Relaxed crystal structures

Ni2SbTe2 (P-3m1), relaxed in r2SCAN+rVV10:
{"group": "P-3m1", "cell": {"a": 3.775, "c": 8.729}, "sites": [["Ni", "2d", "1/3", "2/3", 0.1729], ["Sb", "1a", 0, 0, 0], ["Te", "2d", "1/3", "2/3", 0.6784]]}

Tl2MgCl2 (P-3m1), relaxed in r2SCAN+rVV10:
{"group": "P-3m1", "cell": {"a": 3.504, "c": 12.618}, "sites": [["Tl", "2d", "1/3", "2/3", 0.6101], ["Mg", "1a", 0, 0, 0], ["Cl", "2d", "1/3", "2/3", 0.112]]}

MgHg2Cl2 (P-3m1), relaxed in r2SCAN+rVV10:
{"group": "P-3m1", "cell": {"a": 3.558, "c": 11.744}, "sites": [["Hg", "2d", "1/3", "2/3", 0.6107], ["Mg", "1a", 0, 0, 0], ["Cl", "2d", "1/3", "2/3", 0.1185]]}

Ta2BCl2 (P-3m1), relaxed in r2SCAN:
{"group": "P-3m1", "cell": {"a": 3.376, "c": 9.041}, "sites": [["Ta", "2d", "1/3", "2/3", 0.12], ["B", "1a", 0, 0, 0], ["Cl", "2d", "1/3", "2/3", 0.6843]]}

Nb2BCl2 (P-3m1), relaxed in r2SCAN+rVV10:
{"group": "P-3m1", "cell": {"a": 3.355, "c": 8.811}, "sites": [["Nb", "2d", "1/3", "2/3", 0.1288], ["B", "1a", 0, 0, 0], ["Cl", "2d", "1/3", "2/3", 0.6722]]}

Hf2BCl2 (R-3m), relaxed in r2SCAN+rVV10:
{"group": "R-3m", "cell": {"a": 3.41, "c": 27.6}, "sites": [["Hf", "6c", 0, 0, 0.3794], ["B", "3a", 0, 0, 0], ["Cl", "6c", 0, 0, 0.1115]]}

Hf2BCl2 (P63/mmc), relaxed in r2SCAN+rVV10:
{"group": "P6_3/mmc", "cell": {"a": 3.457, "c": 18.475}, "sites": [["Hf", "4f", "1/3", "2/3", 0.1749], ["B", "2b", 0, 0, 0.25], ["Cl", "4f", "1/3", "2/3", 0.5822]]}
